Relaxed structures from a DFT study of the etch step (*Si)2SiF2 + HF(g) + HF(g) → (*Si)SiF3 + *SiH + HF(g) (HF breaking the Si-Si back bond, with a second HF as the proton's relay; once the site has reacted with 1 HF) on Si(100)-(2×1), with one H on each dimer atom

They can include metastable forms and reference structures, such as a clean host or a free molecule. Learned potentials proposed many of the starting structures, and made any amorphous part.

A slab (F4H26Si56), relaxed in r2SCAN+rVV10 with the first 32 atoms held:
86
Lattice="10.8715 0 0 0 10.8715 0 0 0 27.5" pbc="T T F"
H 0.806 0.806 6.005
H 6.239 0.804 6
H 1.912 1.912 6.005
H 7.35 1.914 6
H 3.524 3.524 6.005
H 8.957 3.522 6
H 4.63 4.63 6.005
H 10.068 4.632 6
H 0.804 6.239 6
H 6.242 6.242 6.005
H 7.348 7.348 6.005
H 1.914 7.35 6
H 3.522 8.957 6
H 8.959 8.959 6.005
H 4.632 10.068 6
H 10.066 10.066 6.005
Si 0 0 6.928
Si 5.436 0 6.928
Si 2.718 2.718 6.928
Si 8.154 2.718 6.928
Si 0 5.436 6.928
Si 5.436 5.436 6.928
Si 2.718 8.154 6.928
Si 8.154 8.154 6.928
Si 4.077 1.359 8.287
Si 9.513 1.359 8.287
Si 1.359 4.077 8.287
Si 6.795 4.077 8.287
Si 4.077 6.795 8.287
Si 9.513 6.795 8.287
Si 1.359 9.513 8.287
Si 6.795 9.513 8.287
Si 8.13 0.02 9.643
Si 5.462 2.691 9.647
Si 10.868 2.738 9.641
Si 8.158 5.421 9.644
Si 2.689 5.462 9.643
Si 0.02 8.133 9.643
Si 5.424 8.155 9.645
Si 2.737 10.864 9.642
Si 4.073 4.079 10.911
Si 9.508 9.509 10.922
Si 1.387 1.386 10.952
Si 9.513 4.08 11.039
Si 6.774 6.769 10.97
Si 4.083 9.512 11.038
Si 6.797 1.351 11.087
Si 1.355 6.797 11.083
Si -0.001 0.017 12.219
Si 2.77 2.747 12.292
Si 5.39 5.391 12.296
Si 8.154 8.145 12.254
Si 8.182 2.731 12.444
Si 2.721 8.19 12.444
Si 10.832 5.441 12.457
Si 5.427 10.835 12.46
Si 9.583 1.287 13.713
Si 4.036 1.393 13.743
Si 1.368 3.997 13.707
Si 6.756 4.121 13.723
Si 4.147 6.791 13.727
Si 6.869 9.429 13.737
Si 1.283 9.607 13.693
Si 9.435 6.87 13.758
Si 2.212 0.499 14.945
Si 10.373 8.698 14.924
Si 8.661 10.373 14.94
Si 0.495 2.195 14.956
Si 5.612 2.552 15.048
Si 2.667 5.472 14.973
Si 7.644 5.916 14.965
Si 5.96 7.643 14.985
H 6.638 1.527 15.402
F 1.626 6.466 15.753
F 3.383 4.754 16.207
H 2.567 0.103 16.339
H 0.119 2.585 16.345
H 5.083 3.089 16.323
H 7.993 5.463 16.336
H 10.813 8.424 16.317
H 8.315 10.745 16.339
H 5.564 8.021 16.37
H 0.357 6.265 16.872
F 10.51 6.057 17.44
F 8.51 7.811 17.441
H 9.216 7.198 17.505

A slab (F4H26Si56), relaxed in r2SCAN+rVV10 with the first 32 atoms held:
86
Lattice="10.8715 0 0 0 10.8715 0 0 0 27.5" pbc="T T F"
H 0.806 0.806 6.005
H 6.239 0.804 6
H 1.912 1.912 6.005
H 7.35 1.914 6
H 3.524 3.524 6.005
H 8.957 3.522 6
H 4.63 4.63 6.005
H 10.068 4.632 6
H 0.804 6.239 6
H 6.242 6.242 6.005
H 7.348 7.348 6.005
H 1.914 7.35 6
H 3.522 8.957 6
H 8.959 8.959 6.005
H 4.632 10.068 6
H 10.066 10.066 6.005
Si 0 0 6.928
Si 5.436 0 6.928
Si 2.718 2.718 6.928
Si 8.154 2.718 6.928
Si 0 5.436 6.928
Si 5.436 5.436 6.928
Si 2.718 8.154 6.928
Si 8.154 8.154 6.928
Si 4.077 1.359 8.287
Si 9.513 1.359 8.287
Si 1.359 4.077 8.287
Si 6.795 4.077 8.287
Si 4.077 6.795 8.287
Si 9.513 6.795 8.287
Si 1.359 9.513 8.287
Si 6.795 9.513 8.287
Si 8.131 0.023 9.643
Si 5.462 2.693 9.645
Si 10.869 2.733 9.643
Si 8.155 5.422 9.643
Si 2.693 5.464 9.644
Si 0.023 8.134 9.642
Si 5.418 8.157 9.646
Si 2.736 10.861 9.641
Si 4.079 4.083 10.915
Si 9.514 9.514 10.918
Si 1.384 1.373 10.955
Si 9.512 4.079 11.033
Si 6.765 6.767 10.967
Si 4.075 9.511 11.045
Si 6.793 1.353 11.085
Si 1.364 6.806 11.083
Si 0.007 0.001 12.24
Si 8.149 8.151 12.23
Si 2.774 2.739 12.277
Si 5.387 5.397 12.313
Si 8.179 2.731 12.441
Si 10.84 5.443 12.435
Si 2.719 8.195 12.47
Si 5.42 10.839 12.458
Si 9.579 1.29 13.707
Si 4.03 1.396 13.745
Si 1.37 3.99 13.675
Si 6.761 4.119 13.733
Si 9.44 6.876 13.714
Si 6.865 9.428 13.718
Si 1.286 9.606 13.748
Si 4.143 6.794 13.757
Si 0.485 2.214 14.938
Si 7.672 5.929 14.94
Si 10.349 8.678 14.934
Si 8.651 10.372 14.922
Si 2.203 0.53 14.969
Si 2.636 5.464 14.965
Si 5.98 7.642 14.979
Si 5.594 2.565 15.056
H 6.608 1.546 15.455
F 1.503 6.398 15.691
F 3.313 4.79 16.245
H 0.108 2.626 16.322
H 5.035 3.133 16.304
H 8.063 5.562 16.333
H 10.666 8.338 16.35
H 8.293 10.734 16.324
H 2.544 0.222 16.382
H 5.679 8.009 16.386
F 3.216 8.624 16.512
H 2.706 8.28 17.223
H 1.416 6.851 17.315
F 1.658 7.329 18.087

A slab (F4H26Si56), relaxed in r2SCAN+rVV10 with the first 32 atoms held:
86
Lattice="10.8715 0 0 0 10.8715 0 0 0 27.5" pbc="T T F"
H 0.806 0.806 6.005
H 6.239 0.804 6
H 1.912 1.912 6.005
H 7.35 1.914 6
H 3.524 3.524 6.005
H 8.957 3.522 6
H 4.63 4.63 6.005
H 10.068 4.632 6
H 0.804 6.239 6
H 6.242 6.242 6.005
H 7.348 7.348 6.005
H 1.914 7.35 6
H 3.522 8.957 6
H 8.959 8.959 6.005
H 4.632 10.068 6
H 10.066 10.066 6.005
Si 0 0 6.928
Si 5.436 0 6.928
Si 2.718 2.718 6.928
Si 8.154 2.718 6.928
Si 0 5.436 6.928
Si 5.436 5.436 6.928
Si 2.718 8.154 6.928
Si 8.154 8.154 6.928
Si 4.077 1.359 8.287
Si 9.513 1.359 8.287
Si 1.359 4.077 8.287
Si 6.795 4.077 8.287
Si 4.077 6.795 8.287
Si 9.513 6.795 8.287
Si 1.359 9.513 8.287
Si 6.795 9.513 8.287
Si 8.129 0.024 9.644
Si 5.46 2.692 9.646
Si 10.869 2.734 9.645
Si 8.163 5.418 9.642
Si 2.692 5.461 9.645
Si 0.02 8.132 9.641
Si 5.421 8.156 9.644
Si 2.735 10.867 9.64
Si 4.073 4.076 10.918
Si 9.511 9.511 10.916
Si 1.387 1.382 10.961
Si 9.514 4.077 11.042
Si 6.776 6.766 10.959
Si 4.078 9.516 11.035
Si 6.795 1.358 11.088
Si 1.354 6.797 11.082
Si 0.003 0.003 12.228
Si 8.149 8.15 12.235
Si 2.764 2.751 12.303
Si 5.406 5.385 12.292
Si 2.713 8.198 12.442
Si 8.181 2.734 12.453
Si 10.837 5.437 12.457
Si 5.419 10.844 12.454
Si 9.591 1.287 13.708
Si 1.367 4.001 13.727
Si 6.756 4.121 13.748
Si 4.155 6.798 13.693
Si 9.427 6.871 13.73
Si 6.867 9.439 13.716
Si 1.28 9.6 13.724
Si 4.029 1.393 13.751
Si 10.355 8.673 14.932
Si 8.659 10.371 14.924
Si 2.208 0.503 14.966
Si 0.487 2.195 14.97
Si 2.71 5.475 14.956
Si 7.648 5.939 14.963
Si 5.954 7.657 14.956
Si 5.617 2.533 15.061
H 6.653 1.5 15.36
F 1.704 6.492 15.754
F 3.477 4.763 16.155
H 0.072 2.561 16.349
H 5.556 8.038 16.342
H 10.702 8.335 16.342
H 8.302 10.732 16.326
H 2.57 0.11 16.357
H 5.115 3.032 16.36
H 8.022 5.58 16.359
H 0.501 6.024 16.801
F 10.762 5.545 17.332
H 0.813 4.285 18.04
F 1.429 3.618 18.259

A slab (F4H26Si56), relaxed in r2SCAN+rVV10 with the first 32 atoms held:
86
Lattice="10.8715 0 0 0 10.8715 0 0 0 27.5" pbc="T T F"
H 0.806 0.806 6.005
H 6.239 0.804 6
H 1.912 1.912 6.005
H 7.35 1.914 6
H 3.524 3.524 6.005
H 8.957 3.522 6
H 4.63 4.63 6.005
H 10.068 4.632 6
H 0.804 6.239 6
H 6.242 6.242 6.005
H 7.348 7.348 6.005
H 1.914 7.35 6
H 3.522 8.957 6
H 8.959 8.959 6.005
H 4.632 10.068 6
H 10.066 10.066 6.005
Si 0 0 6.928
Si 5.436 0 6.928
Si 2.718 2.718 6.928
Si 8.154 2.718 6.928
Si 0 5.436 6.928
Si 5.436 5.436 6.928
Si 2.718 8.154 6.928
Si 8.154 8.154 6.928
Si 4.077 1.359 8.287
Si 9.513 1.359 8.287
Si 1.359 4.077 8.287
Si 6.795 4.077 8.287
Si 4.077 6.795 8.287
Si 9.513 6.795 8.287
Si 1.359 9.513 8.287
Si 6.795 9.513 8.287
Si 8.131 0.023 9.643
Si 5.462 2.693 9.645
Si 10.869 2.733 9.643
Si 8.155 5.422 9.643
Si 2.693 5.463 9.644
Si 0.023 8.134 9.642
Si 5.418 8.157 9.646
Si 2.736 10.861 9.641
Si 4.079 4.082 10.915
Si 9.514 9.514 10.918
Si 1.384 1.374 10.955
Si 9.512 4.079 11.035
Si 6.765 6.768 10.966
Si 4.075 9.511 11.045
Si 6.794 1.354 11.085
Si 1.363 6.804 11.082
Si 0.006 0.002 12.239
Si 8.148 8.152 12.231
Si 2.774 2.738 12.279
Si 5.389 5.396 12.311
Si 8.18 2.732 12.444
Si 10.84 5.442 12.438
Si 2.717 8.194 12.467
Si 5.42 10.84 12.457
Si 9.581 1.291 13.71
Si 4.032 1.396 13.744
Si 1.372 3.989 13.679
Si 6.762 4.121 13.735
Si 9.438 6.878 13.715
Si 6.864 9.43 13.718
Si 1.285 9.604 13.745
Si 4.145 6.794 13.753
Si 0.491 2.21 14.943
Si 7.669 5.933 14.942
Si 10.346 8.68 14.935
Si 8.649 10.375 14.923
Si 2.208 0.524 14.967
Si 2.635 5.472 14.963
Si 5.977 7.647 14.979
Si 5.586 2.574 15.057
H 6.597 1.56 15.478
F 1.5 6.428 15.656
H 0.115 2.618 16.328
H 5.012 3.155 16.293
F 3.291 4.816 16.263
H 8.063 5.568 16.335
H 8.288 10.738 16.323
H 2.554 0.198 16.375
H 5.66 8.02 16.381
H 10.666 8.343 16.35
F 3.219 8.585 16.793
H 1.338 6.767 17.29
H 2.662 8.176 17.431
F 1.524 7.17 18.117

A slab (F3H25Si56), relaxed in r2SCAN+rVV10 with the first 32 atoms held:
84
Lattice="10.8715 0 0 0 10.8715 0 0 0 27.5" pbc="T T F"
H 0.806 0.806 6.005
H 6.239 0.804 6
H 1.912 1.912 6.005
H 7.35 1.914 6
H 3.524 3.524 6.005
H 8.957 3.522 6
H 4.63 4.63 6.005
H 10.068 4.632 6
H 0.804 6.239 6
H 6.242 6.242 6.005
H 7.348 7.348 6.005
H 1.914 7.35 6
H 3.522 8.957 6
H 8.959 8.959 6.005
H 4.632 10.068 6
H 10.066 10.066 6.005
Si 0 0 6.928
Si 5.436 0 6.928
Si 2.718 2.718 6.928
Si 8.154 2.718 6.928
Si 0 5.436 6.928
Si 5.436 5.436 6.928
Si 2.718 8.154 6.928
Si 8.154 8.154 6.928
Si 4.077 1.359 8.287
Si 9.513 1.359 8.287
Si 1.359 4.077 8.287
Si 6.795 4.077 8.287
Si 4.077 6.795 8.287
Si 9.513 6.795 8.287
Si 1.359 9.513 8.287
Si 6.795 9.513 8.287
Si 8.131 0.024 9.64
Si 5.463 2.701 9.646
Si 10.857 2.74 9.641
Si 2.696 5.461 9.645
Si 0.031 8.128 9.641
Si 5.42 8.154 9.649
Si 2.739 10.851 9.622
Si 8.147 5.425 9.664
Si 1.362 1.34 10.91
Si 4.064 4.069 10.924
Si 9.508 9.501 10.904
Si 6.732 6.757 11
Si 4.087 9.527 11.035
Si 6.806 1.37 11.08
Si 9.527 4.096 11.061
Si 1.376 6.805 11.089
Si 2.745 2.675 12.222
Si 8.161 8.137 12.226
Si 10.86 10.87 12.222
Si 5.342 5.374 12.367
Si 5.441 10.856 12.444
Si 8.18 2.745 12.459
Si 0.01 5.446 12.476
Si 2.725 8.223 12.453
Si 9.605 1.311 13.707
Si 4.024 1.387 13.714
Si 1.408 3.931 13.65
Si 9.456 6.882 13.728
Si 6.924 9.483 13.685
Si 1.272 9.61 13.723
Si 6.753 4.122 13.764
Si 4.16 6.879 13.779
H 2.475 4.606 14.442
Si 0.52 2.2 14.947
Si 7.674 5.952 14.945
Si 6.043 7.723 14.929
Si 10.353 8.691 14.947
Si 8.679 10.41 14.921
Si 2.221 0.499 14.953
Si 5.407 2.714 15.072
F 1.345 6.306 15.661
Si 2.906 6.61 15.726
H 6.281 1.799 15.862
H 4.591 3.509 16.026
H 2.592 0.116 16.344
H 0.131 2.612 16.327
H 8.042 5.605 16.349
H 5.684 8.091 16.329
H 8.278 10.775 16.311
F 2.939 8.057 16.387
H 10.693 8.365 16.358
F 3.503 5.621 16.805
